Relaxed structures from a DFT study of AsH3 adsorbed on Si0.5Ge0.5(100)-(2×1), with one H on each dimer atom

They can include metastable forms and reference structures, such as a clean host or a free molecule. Learned potentials proposed many of the starting structures, and made any amorphous part.

A slab (AsGe28H27Si28), relaxed in r2SCAN+rVV10 with the first 32 atoms held:
84
Lattice="11.0667 0 0 0 11.0667 0 0 0 28" pbc="T T F"
H 3.598 0.842 5.015
H 9.121 0.841 5.006
H 4.704 1.916 5.021
H 10.257 1.954 5.036
H 0.807 3.582 5.037
H 6.372 3.599 5.017
H 1.93 4.685 5.029
H 7.483 4.721 5.046
H 9.133 6.326 5.044
H 3.584 6.371 5
H 4.724 7.489 5.036
H 10.237 7.505 5.044
H 0.831 9.102 5.049
H 6.342 9.119 5.042
H 1.928 10.234 5.017
H 7.467 10.225 5.018
Ge 2.767 0 5.959
Ge 8.3 0 5.959
Si 0 2.767 5.959
Ge 5.533 2.767 5.959
Ge 2.767 5.533 5.959
Si 8.3 5.533 5.959
Si 0 8.3 5.959
Si 5.533 8.3 5.959
Si 1.383 1.383 7.343
Ge 6.917 1.383 7.343
Si 4.15 4.15 7.343
Ge 9.683 4.15 7.343
Si 1.383 6.917 7.343
Si 6.917 6.917 7.343
Ge 4.15 9.683 7.343
Ge 9.683 9.683 7.343
Si 2.725 2.808 8.675
Si 0.051 5.513 8.703
Ge 5.533 5.534 8.721
Ge 2.754 8.277 8.742
Si 8.258 8.303 8.688
Si 5.549 11.047 8.714
Ge 11.064 0.045 8.76
Ge 8.332 2.74 8.787
Ge 4.118 1.385 9.984
Ge 9.666 6.9 9.985
Si 1.37 4.13 10.136
Si 6.932 4.163 10.06
Si 1.395 9.7 10.055
Si 9.715 1.399 10.228
Ge 4.162 6.918 10.223
Ge 6.905 9.665 10.169
Ge 5.534 2.776 11.366
Si 8.28 5.543 11.354
Ge 11.053 8.323 11.363
Si 2.769 11.056 11.353
Si 0.038 2.766 11.576
Ge 2.731 5.493 11.623
Si 5.536 8.304 11.642
Ge 8.339 11.057 11.632
Si 1.459 1.29 12.816
Ge 9.635 4.239 12.846
Si 6.991 6.838 12.842
Si 4.08 9.776 12.837
Ge 6.828 1.435 12.929
Ge 1.285 6.988 12.935
Si 9.778 9.608 12.908
Ge 4.228 4.075 12.956
Si 4.995 0.455 14.11
Ge 3.257 2.173 14.146
Si 6.08 5.069 14.108
Si 10.518 6.051 14.134
Ge 8.797 7.785 14.119
Ge 2.257 8.89 14.121
Si 0.502 10.6 14.064
Ge 7.786 3.316 14.152
H 5.348 0.04 15.5
H 5.763 5.48 15.508
H 2.867 5.639 15.469
H 10.845 5.647 15.532
H 8.37 8.155 15.547
H 0.16 11.012 15.458
H 2.822 2.505 15.581
H 8.193 2.978 15.596
H 2.65 8.569 15.572
As 3.198 5.955 16.919
H 3.4 4.484 17.234
H 1.732 5.888 17.311

A slab (AsGe28H27Si28), relaxed in r2SCAN+rVV10 with the first 32 atoms held:
84
Lattice="11.0667 0 0 0 11.0667 0 0 0 28" pbc="T T F"
H 3.598 0.842 5.015
H 9.121 0.841 5.006
H 4.704 1.916 5.021
H 10.257 1.954 5.036
H 0.807 3.582 5.037
H 6.372 3.599 5.017
H 1.93 4.685 5.029
H 7.483 4.721 5.046
H 9.133 6.326 5.044
H 3.584 6.371 5
H 4.724 7.489 5.036
H 10.237 7.505 5.044
H 0.831 9.102 5.049
H 6.342 9.119 5.042
H 1.928 10.234 5.017
H 7.467 10.225 5.018
Ge 2.767 0 5.959
Ge 8.3 0 5.959
Si 0 2.767 5.959
Ge 5.533 2.767 5.959
Ge 2.767 5.533 5.959
Si 8.3 5.533 5.959
Si 0 8.3 5.959
Si 5.533 8.3 5.959
Si 1.383 1.383 7.343
Ge 6.917 1.383 7.343
Si 4.15 4.15 7.343
Ge 9.683 4.15 7.343
Si 1.383 6.917 7.343
Si 6.917 6.917 7.343
Ge 4.15 9.683 7.343
Ge 9.683 9.683 7.343
Si 2.725 2.807 8.675
Si 0.051 5.512 8.703
Ge 5.532 5.534 8.721
Ge 2.753 8.277 8.741
Si 8.259 8.303 8.688
Si 5.55 11.047 8.714
Ge 11.064 0.045 8.761
Ge 8.332 2.74 8.786
Ge 4.119 1.385 9.985
Ge 9.667 6.9 9.986
Si 1.369 4.128 10.137
Si 6.933 4.163 10.058
Si 1.395 9.7 10.056
Si 9.716 1.399 10.229
Ge 4.159 6.917 10.222
Ge 6.906 9.666 10.169
Ge 5.536 2.776 11.365
Si 8.28 5.543 11.352
Ge 11.055 8.322 11.365
Si 2.769 11.056 11.353
Si 0.037 2.765 11.58
Ge 2.728 5.491 11.623
Si 5.535 8.304 11.637
Ge 8.342 11.06 11.633
Si 1.459 1.286 12.82
Ge 9.631 4.24 12.848
Si 6.988 6.838 12.836
Si 4.081 9.773 12.833
Ge 6.831 1.438 12.93
Ge 1.283 6.984 12.938
Si 9.781 9.61 12.909
Ge 4.229 4.075 12.953
Si 5 0.45 14.105
Ge 3.265 2.168 14.141
Si 6.073 5.078 14.111
Si 10.509 6.056 14.135
Ge 8.79 7.789 14.113
Ge 2.266 8.879 14.124
Si 0.509 10.593 14.07
Ge 7.78 3.323 14.156
H 5.349 0.036 15.496
H 2.656 5.477 15.478
H 5.742 5.497 15.503
H 10.819 5.662 15.538
H 8.362 8.159 15.541
H 0.166 11.005 15.463
H 2.839 2.486 15.584
H 8.189 2.983 15.599
H 2.673 8.55 15.569
H 1.569 4.393 17.019
As 2.829 5.236 16.969
H 2.05 6.496 17.302

A slab (AsGe28H27Si28), relaxed in r2SCAN+rVV10 with the first 32 atoms held:
84
Lattice="11.0667 0 0 0 11.0667 0 0 0 28" pbc="T T F"
H 3.598 0.842 5.015
H 9.121 0.841 5.006
H 4.704 1.916 5.021
H 10.257 1.954 5.036
H 0.807 3.582 5.037
H 6.372 3.599 5.017
H 1.93 4.685 5.029
H 7.483 4.721 5.046
H 9.133 6.326 5.044
H 3.584 6.371 5
H 4.724 7.489 5.036
H 10.237 7.505 5.044
H 0.831 9.102 5.049
H 6.342 9.119 5.042
H 1.928 10.234 5.017
H 7.467 10.225 5.018
Ge 2.767 0 5.959
Ge 8.3 0 5.959
Si 0 2.767 5.959
Ge 5.533 2.767 5.959
Ge 2.767 5.533 5.959
Si 8.3 5.533 5.959
Si 0 8.3 5.959
Si 5.533 8.3 5.959
Si 1.383 1.383 7.343
Ge 6.917 1.383 7.343
Si 4.15 4.15 7.343
Ge 9.683 4.15 7.343
Si 1.383 6.917 7.343
Si 6.917 6.917 7.343
Ge 4.15 9.683 7.343
Ge 9.683 9.683 7.343
Si 2.725 2.808 8.674
Si 0.051 5.513 8.703
Ge 5.532 5.534 8.721
Ge 2.753 8.278 8.742
Si 8.258 8.303 8.688
Si 5.549 11.047 8.714
Ge 11.064 0.045 8.76
Ge 8.332 2.74 8.787
Ge 4.118 1.385 9.984
Ge 9.666 6.9 9.986
Si 1.369 4.13 10.136
Si 6.932 4.163 10.058
Si 1.395 9.701 10.056
Si 9.715 1.398 10.228
Ge 4.161 6.919 10.222
Ge 6.905 9.665 10.169
Ge 5.534 2.776 11.365
Si 8.278 5.544 11.353
Ge 11.054 8.323 11.365
Si 2.768 11.058 11.353
Si 0.037 2.766 11.576
Ge 2.73 5.494 11.622
Si 5.536 8.305 11.641
Ge 8.339 11.058 11.633
Si 1.459 1.29 12.818
Ge 9.633 4.239 12.843
Si 6.99 6.838 12.842
Si 4.08 9.778 12.834
Ge 6.828 1.436 12.929
Ge 1.284 6.987 12.938
Si 9.778 9.608 12.909
Ge 4.228 4.076 12.953
Si 4.995 0.456 14.109
Ge 3.258 2.175 14.145
Si 6.077 5.07 14.11
Si 10.514 6.049 14.134
Ge 8.795 7.785 14.119
Ge 2.259 8.89 14.119
Si 0.503 10.6 14.066
Ge 7.784 3.319 14.152
H 5.346 0.04 15.499
H 5.751 5.479 15.507
H 2.769 5.626 15.503
H 10.835 5.64 15.532
H 8.368 8.155 15.548
H 0.161 11.011 15.46
H 2.828 2.509 15.582
H 8.192 2.98 15.595
H 2.661 8.574 15.57
As 3.096 5.967 16.948
H 1.643 6.289 17.243
H 2.909 4.521 17.374

A slab (AsGe28H27Si28), relaxed in r2SCAN+rVV10 with the first 32 atoms held:
84
Lattice="11.0667 0 0 0 11.0667 0 0 0 28" pbc="T T F"
H 3.598 0.842 5.015
H 9.121 0.841 5.006
H 4.704 1.916 5.021
H 10.257 1.954 5.036
H 0.807 3.582 5.037
H 6.372 3.599 5.017
H 1.93 4.685 5.029
H 7.483 4.721 5.046
H 9.133 6.326 5.044
H 3.584 6.371 5
H 4.724 7.489 5.036
H 10.237 7.505 5.044
H 0.831 9.102 5.049
H 6.342 9.119 5.042
H 1.928 10.234 5.017
H 7.467 10.225 5.018
Ge 2.767 0 5.959
Ge 8.3 0 5.959
Si 0 2.767 5.959
Ge 5.533 2.767 5.959
Ge 2.767 5.533 5.959
Si 8.3 5.533 5.959
Si 0 8.3 5.959
Si 5.533 8.3 5.959
Si 1.383 1.383 7.343
Ge 6.917 1.383 7.343
Si 4.15 4.15 7.343
Ge 9.683 4.15 7.343
Si 1.383 6.917 7.343
Si 6.917 6.917 7.343
Ge 4.15 9.683 7.343
Ge 9.683 9.683 7.343
Si 2.724 2.806 8.674
Si 0.05 5.513 8.703
Ge 5.534 5.533 8.72
Ge 2.753 8.278 8.742
Si 8.258 8.304 8.689
Si 5.551 11.047 8.714
Ge 11.063 0.046 8.761
Ge 8.333 2.739 8.787
Ge 4.119 1.384 9.984
Ge 9.665 6.901 9.986
Si 1.365 4.126 10.134
Si 6.934 4.162 10.059
Si 1.394 9.701 10.056
Si 9.714 1.397 10.231
Ge 4.163 6.92 10.22
Ge 6.909 9.67 10.171
Ge 5.537 2.773 11.365
Si 8.28 5.543 11.354
Ge 11.05 8.326 11.365
Si 2.769 11.056 11.353
Si 0.035 2.763 11.581
Ge 2.728 5.491 11.609
Si 5.54 8.308 11.637
Ge 8.342 11.06 11.645
Si 1.46 1.286 12.82
Ge 9.631 4.238 12.85
Si 6.99 6.841 12.837
Si 4.085 9.776 12.832
Ge 6.827 1.44 12.941
Ge 4.222 4.076 12.941
Ge 1.286 6.983 12.922
Si 9.782 9.607 12.924
Si 4.989 0.458 14.112
Ge 3.256 2.18 14.143
Si 6.056 5.086 14.104
Si 10.526 6.047 14.132
Ge 8.798 7.775 14.122
Ge 2.275 8.868 14.116
Si 0.525 10.583 14.069
Ge 7.767 3.339 14.156
H 5.333 0.039 15.502
H 8.413 0.139 15.47
H 5.714 5.497 15.497
H 10.867 5.649 15.529
H 0.214 10.994 15.47
H 2.827 2.523 15.578
H 8.17 3.02 15.605
H 8.364 8.13 15.551
H 2.672 8.53 15.562
As 8.745 0.446 16.922
H 8.921 10.037 17.233
H 7.278 0.404 17.31
